Relaxed structures: Fm-3m CaS(100) on I4mm Pb2ZrTiO6(110) [perovskite (100)]

2 cells of CaS(100) on 1 of Pb2ZrTiO6(110), with [010] along [1-11]; the film is strained by +3.1% and +0.0% in the plane and −0.4% along its normal. The learned potential PET-MAD placed the film on the substrate, for up to three pairs of terminations. DFT then relaxed up to 6 Å on each side of the interface, with the rest of the substrate held and the rest of the film rigid, and the same atoms of each slab alone.

The interface (14 Ca, 30 O, 10 Pb, 14 S, 5 Ti and 5 Zr atoms), relaxed in r2SCAN+rVV10:
78
Lattice="5.7721 0 0 -0.1768 5.7694 0 0 0 50.4" pbc="T T F"
Pb 1.296 1.428 6.533
O 4.802 1.566 6.504
O 1.721 3.697 6.634
Pb 4.099 3.857 6.602
O -0.025 5.158 8.393
O 2.815 5.531 8.423
Zr 4.497 1.128 8.499
Ti 1.474 4.089 8.455
O 0.628 2.261 8.598
O 3.434 2.859 8.556
O 1.743 3.914 10.466
O 4.721 1.11 10.587
Pb 1.434 1.331 10.615
Pb 4.184 4.095 10.56
Ti 4.495 1.239 12.545
O 0.276 2.449 12.545
O 3.178 2.515 12.545
Zr 1.508 4.136 12.545
O 3.156 5.418 12.545
O 0.105 5.496 12.545
O 4.691 1.049 14.495
Pb 1.448 1.395 14.554
O 1.716 3.934 14.613
Pb 4.246 4.279 14.554
Zr 4.482 1.251 16.563
O 0.358 2.534 16.563
O 3.08 2.611 16.563
Ti 1.52 4.124 16.563
O 3.074 5.334 16.563
O 0.204 5.4 16.563
O 1.716 3.934 18.513
O 4.691 1.049 18.631
Pb 1.448 1.395 18.572
Pb 4.246 4.279 18.572
O 3.172 5.397 20.541
Ti 4.493 1.246 20.568
O 0.236 2.481 20.581
O 3.15 2.482 20.573
Zr 1.507 4.141 20.574
O 0.129 5.517 20.588
O 4.623 1.014 22.53
Pb 1.5 1.413 22.637
Pb 4.28 4.271 22.563
O 1.775 3.954 22.66
O 0.081 2.821 24.546
Zr 4.483 1.225 24.571
Ti 1.524 4.157 24.579
O 3.288 5.123 24.644
O 0.454 5.651 24.612
O 2.827 2.308 24.679
Ca 1.675 1.222 26.654
Ca 4.428 4.087 26.667
S 1.573 4.069 27.026
S 4.604 1.173 27.099
S 1.678 1.195 29.702
S 4.464 4.077 29.697
Ca 4.56 1.192 29.815
Ca 1.58 4.08 29.779
Ca 1.671 1.194 32.569
S 4.557 1.194 32.569
S 1.583 4.079 32.569
Ca 4.469 4.079 32.569
S 1.671 1.194 35.401
Ca 4.557 1.194 35.401
Ca 1.583 4.079 35.401
S 4.469 4.079 35.401
Ca 1.671 1.194 38.233
S 4.557 1.194 38.233
S 1.583 4.079 38.233
Ca 4.469 4.079 38.233
S 1.672 1.196 41.042
S 4.47 4.08 41.042
Ca 4.561 1.196 41.077
Ca 1.587 4.08 41.077
Ca 1.675 1.194 43.816
Ca 4.473 4.078 43.816
S 4.561 1.196 43.9
S 1.586 4.08 43.9

The strained slab of Fm-3m CaS(100) alone (14 Ca and 14 S atoms), relaxed in r2SCAN+rVV10:
28
Lattice="5.7721 0 0 -0.1768 5.7694 0 0 0 30.24" pbc="T T F"
S 4.535 1.21 6.619
S 1.561 4.095 6.619
Ca 1.649 1.209 6.713
Ca 4.447 4.094 6.713
S 1.649 1.21 9.474
Ca 4.535 1.21 9.451
Ca 1.56 4.094 9.451
S 4.446 4.095 9.474
Ca 1.648 1.21 12.288
S 4.534 1.21 12.288
S 1.56 4.095 12.288
Ca 4.446 4.095 12.288
S 1.648 1.21 15.12
Ca 4.534 1.21 15.12
Ca 1.56 4.095 15.12
S 4.446 4.095 15.12
Ca 1.648 1.21 17.952
S 4.534 1.21 17.952
S 1.56 4.095 17.952
Ca 4.446 4.095 17.952
S 1.649 1.211 20.761
Ca 4.538 1.211 20.796
Ca 1.564 4.096 20.796
S 4.447 4.096 20.761
Ca 1.652 1.21 23.535
Ca 4.449 4.094 23.535
S 4.537 1.211 23.619
S 1.563 4.096 23.619

The interface (14 Ca, 30 O, 10 Pb, 14 S, 5 Ti and 5 Zr atoms), relaxed in r2SCAN+rVV10:
78
Lattice="5.7721 0 0 -0.1768 5.7694 0 0 0 51.2" pbc="T T F"
O 0.216 2.483 6.802
O 3.113 5.479 6.809
O 3.178 2.519 6.888
Zr 1.514 4.131 6.885
O 0.097 5.491 6.866
Ti 4.5 1.241 6.985
Pb 1.519 1.359 8.678
Pb 4.305 4.229 8.653
O 4.66 1.079 8.78
O 1.671 3.965 8.832
O 3.076 2.591 10.813
O 3.079 5.32 10.847
O 0.221 5.396 10.836
Zr 4.483 1.246 10.861
O 0.354 2.541 10.85
Ti 1.515 4.126 10.853
Pb 1.448 1.395 12.836
O 1.716 3.934 12.778
Pb 4.246 4.279 12.836
O 4.691 1.049 12.895
Ti 4.495 1.239 14.846
O 0.276 2.449 14.846
O 3.178 2.515 14.846
Zr 1.508 4.136 14.846
O 3.156 5.418 14.846
O 0.105 5.496 14.846
O 4.691 1.049 16.796
Pb 1.448 1.395 16.855
O 1.716 3.934 16.914
Pb 4.246 4.279 16.855
Zr 4.482 1.251 18.864
O 0.358 2.534 18.864
O 3.08 2.611 18.864
Ti 1.52 4.124 18.864
O 3.074 5.334 18.864
O 0.204 5.4 18.864
Pb 1.456 1.418 20.83
O 1.715 3.922 20.807
Pb 4.301 4.323 20.837
O 4.683 1.015 20.925
O 0.261 2.452 22.771
Ti 4.517 1.254 22.918
O 3.194 2.529 22.903
Zr 1.587 4.123 22.902
O 0.102 5.443 22.851
O 3.135 5.462 22.867
Pb 1.487 1.364 24.697
Pb 4.576 4.28 24.661
O 4.79 1.032 24.873
O 1.427 3.813 24.983
Ca 4.543 1.188 27.293
Ca 1.558 4.046 27.32
S 1.651 1.171 27.493
S 4.439 4.082 27.481
S 4.531 1.196 30.212
S 1.556 4.074 30.227
Ca 1.644 1.191 30.278
Ca 4.443 4.081 30.273
S 1.644 1.193 33.067
Ca 4.53 1.193 33.067
Ca 1.556 4.078 33.067
S 4.442 4.078 33.067
Ca 1.644 1.193 35.9
S 4.53 1.193 35.9
S 1.556 4.078 35.9
Ca 4.442 4.078 35.9
S 1.644 1.193 38.732
Ca 4.53 1.193 38.732
Ca 1.556 4.078 38.732
S 4.442 4.078 38.732
S 4.531 1.195 41.54
S 1.557 4.079 41.54
Ca 1.648 1.195 41.575
Ca 4.446 4.079 41.575
Ca 4.534 1.193 44.315
Ca 1.56 4.077 44.315
S 1.648 1.194 44.399
S 4.446 4.079 44.399
